Relaxed structures: Ba3Sc4O9

The amount of Rb in Ba3Sc4O9 was varied, by putting it in place of one Ba atom (9-fold site) in cells of 64 and 32 atoms. In each cell the atoms and the lattice relaxed.

Ba3Sc4O9 (R-3m), relaxed in r2SCAN+D3(BJ)-ATM:
{"group": "R-3m", "cell": {"a": 5.774, "c": 23.758}, "sites": [["Ba", "3a", 0, 0, 0], ["Ba", "6c", 0, 0, 0.4213], ["O", "9e", 0, 0.5, 0], ["O", "18h", 0.0103, 0.5052, 0.4435], ["Sc", "6c", 0, 0, 0.1578], ["Sc", "6c", 0, 0, 0.2821]]}

Rb substituting for Ba (9-fold site) in Ba3Sc4O9 (R-3m), 8.33% Rb, spin-polarized, relaxed in r2SCAN:
{"group": "R3m", "cell": {"a": 11.586, "c": 23.8}, "sites": [["Ba", "3a", 0, 0, 0.422], ["Ba", "3a", 0, 0, 0.9979], ["Ba", "9b", 0.0002, 0.5001, 0.5788], ["Ba", "9b", 0.167, 0.3341, 0.7549], ["Ba", "9b", 0.1679, 0.3358, 0.3319], ["O", "9b", 0.0804, 0.1608, 0.2233], ["O", "9b", 0.0853, 0.1706, 0.6689], ["O", "9b", 0.0863, 0.1726, 0.1108], ["O", "9b", 0.1611, 0.0805, 0.7772], ["O", "9b", 0.1668, 0.0834, 0.3334], ["O", "9b", 0.1706, 0.0853, 0.8902], ["O", "18c", 0.0059, 0.2601, 0.5562], ["O", "18c", 0.084, 0.4173, 0.6669], ["O", "18c", 0.0868, 0.4148, 0.1103], ["Rb", "3a", 0, 0, 0.5732], ["Sc", "3a", 0, 0, 0.1581], ["Sc", "3a", 0, 0, 0.2825], ["Sc", "3a", 0, 0, 0.7161], ["Sc", "3a", 0, 0, 0.8418], ["Sc", "9b", 0.0002, 0.5001, 0.8425], ["Sc", "9b", 0.0024, 0.5012, 0.2819], ["Sc", "9b", 0.1668, 0.3337, 0.0513], ["Sc", "9b", 0.1671, 0.3342, 0.4911]]}

Rb substituting for Ba (9-fold site) in Ba3Sc4O9 (R-3m), 8.33% Rb, spin-polarized, relaxed in PBEsol:
{"group": "R3m", "cell": {"a": 11.502, "c": 23.673}, "sites": [["Ba", "3a", 0, 0, 0.4967], ["Ba", "3a", 0, 0, 0.9215], ["Ba", "9b", 0.0002, 0.5001, 0.0791], ["Ba", "9b", 0.1671, 0.3342, 0.2545], ["Ba", "9b", 0.1679, 0.3358, 0.832], ["O", "9b", 0.0805, 0.161, 0.7234], ["O", "9b", 0.0854, 0.1709, 0.1691], ["O", "9b", 0.0863, 0.1726, 0.6108], ["O", "9b", 0.1612, 0.0806, 0.2772], ["O", "9b", 0.1668, 0.0834, 0.8334], ["O", "9b", 0.1702, 0.0851, 0.3905], ["O", "18c", 0.0057, 0.2604, 0.0563], ["O", "18c", 0.0841, 0.4174, 0.1669], ["O", "18c", 0.0868, 0.4151, 0.6102], ["Rb", "3a", 0, 0, 0.0736], ["Sc", "3a", 0, 0, 0.2162], ["Sc", "3a", 0, 0, 0.3417], ["Sc", "3a", 0, 0, 0.6581], ["Sc", "3a", 0, 0, 0.7823], ["Sc", "9b", 0.0003, 0.5001, 0.3424], ["Sc", "9b", 0.0025, 0.5012, 0.7818], ["Sc", "9b", 0.1667, 0.3335, 0.5514], ["Sc", "9b", 0.1672, 0.3344, 0.9912]]}

Rb substituting for Ba (9-fold site) in Ba3Sc4O9 (R-3m), 8.33% Rb, spin-polarized, relaxed in r2SCAN+D3(BJ)-ATM:
{"group": "R3m", "cell": {"a": 11.556, "c": 23.741}, "sites": [["Ba", "3a", 0, 0, 0.4222], ["Ba", "3a", 0, 0, 0.998], ["Ba", "9b", 0.0001, 0.5001, 0.5786], ["Ba", "9b", 0.1671, 0.3341, 0.7551], ["Ba", "9b", 0.1678, 0.3357, 0.332], ["O", "9b", 0.0805, 0.1609, 0.2233], ["O", "9b", 0.0853, 0.1706, 0.6689], ["O", "9b", 0.0862, 0.1725, 0.1107], ["O", "9b", 0.1612, 0.0806, 0.7772], ["O", "9b", 0.1668, 0.0834, 0.3334], ["O", "9b", 0.1705, 0.0853, 0.8903], ["O", "18c", 0.0058, 0.26, 0.5562], ["O", "18c", 0.084, 0.4173, 0.6669], ["O", "18c", 0.0867, 0.4149, 0.1102], ["Rb", "3a", 0, 0, 0.5731], ["Sc", "3a", 0, 0, 0.1581], ["Sc", "3a", 0, 0, 0.2825], ["Sc", "3a", 0, 0, 0.7161], ["Sc", "3a", 0, 0, 0.8418], ["Sc", "9b", 0.0001, 0.5001, 0.8424], ["Sc", "9b", 0.0024, 0.5012, 0.2819], ["Sc", "9b", 0.1668, 0.3337, 0.0512], ["Sc", "9b", 0.1671, 0.3342, 0.4912]]}

Rb substituting for Ba (9-fold site) in Ba3Sc4O9 (R-3m), 16.7% Rb, spin-polarized, relaxed in r2SCAN:
32
Lattice="2.8971 5.0179 0 -2.8971 5.0179 0 -2.8971 -1.6726 15.8683" pbc="T T T"
Ba -2.897 5.018 0.161
Sc 0 6.69 1.241
Rb 0 3.345 2.22
O -1.4 5.882 2.629
O 1.4 5.882 2.629
O 0 8.307 2.629
Sc -2.897 5.018 3.754
Sc 0 6.69 4.173
O -1.403 0.81 5.311
O -2.897 3.398 5.311
O -1.494 5.828 5.311
Ba 0 3.345 5.81
Sc -2.897 5.018 6.712
O 0 1.672 7.927
O -1.449 4.182 7.927
O 1.449 4.182 7.927
Ba 0 6.69 7.925
Sc 0 3.345 9.146
Ba -2.897 5.018 10.017
O -1.403 2.535 10.545
O 0 4.965 10.545
O -1.494 7.553 10.545
Sc -2.897 1.673 11.689
Sc 0 3.345 12.121
O -2.897 0.063 13.223
O -4.291 2.477 13.223
O -1.503 2.477 13.223
Ba -2.897 5.018 13.749
Sc -2.897 1.673 14.675
O -2.897 3.379 15.82
O -4.316 5.837 15.82
O -1.478 5.837 15.82

Rb substituting for Ba (9-fold site) in Ba3Sc4O9 (R-3m), 16.7% Rb, spin-polarized, relaxed in PBEsol:
32
Lattice="2.8759 4.9813 0 -2.8759 4.9813 0 -2.8759 -1.6604 15.7869" pbc="T T T"
Ba -2.876 4.981 0.186
Sc 0 6.642 1.24
Rb 0 3.321 2.205
O -1.393 5.838 2.613
O 1.393 5.838 2.613
O 0 8.25 2.613
Sc -2.876 4.981 3.736
Sc 0 6.642 4.147
O -1.395 0.806 5.288
O -2.876 3.37 5.288
O -1.481 5.787 5.288
Ba 0 3.321 5.793
Sc -2.876 4.981 6.672
O 0 1.66 7.886
O -1.438 4.151 7.886
O 1.438 4.151 7.886
Ba 0 6.642 7.877
Sc 0 3.321 9.103
Ba -2.876 4.981 9.955
O -1.394 2.516 10.487
O 0 4.931 10.487
O -1.482 7.497 10.487
Sc -2.876 1.66 11.631
Sc 0 3.321 12.058
O -2.876 0.063 13.154
O -4.26 2.459 13.154
O -1.492 2.459 13.154
Ba -2.876 4.981 13.689
Sc -2.876 1.66 14.597
O -2.876 3.357 15.736
O -4.283 5.793 15.736
O -1.469 5.793 15.736

Rb substituting for Ba (9-fold site) in Ba3Sc4O9 (R-3m), 16.7% Rb, spin-polarized, relaxed in r2SCAN+D3(BJ)-ATM:
32
Lattice="2.8893 5.0045 0 -2.8893 5.0045 0 -2.8893 -1.6682 15.828" pbc="T T T"
Ba -2.889 5.004 0.156
Sc 0 6.673 1.238
Rb 0 3.336 2.217
O -1.397 5.866 2.622
O 1.397 5.866 2.622
O 0 8.286 2.622
Sc -2.889 5.004 3.745
Sc 0 6.673 4.161
O -1.4 0.808 5.299
O -2.889 3.388 5.299
O -1.489 5.813 5.299
Ba 0 3.336 5.791
Sc -2.889 5.004 6.696
O 0 1.668 7.907
O -1.445 4.171 7.907
O 1.445 4.171 7.907
Ba 0 6.673 7.903
Sc 0 3.336 9.122
Ba -2.889 5.004 9.996
O -1.4 2.528 10.518
O 0 4.953 10.518
O -1.49 7.533 10.518
Sc -2.889 1.668 11.661
Sc 0 3.336 12.088
O -2.889 0.062 13.192
O -4.281 2.471 13.192
O -1.498 2.471 13.192
Ba -2.889 5.004 13.71
Sc -2.889 1.668 14.638
O -2.889 3.37 15.78
O -4.304 5.821 15.78
O -1.474 5.821 15.78
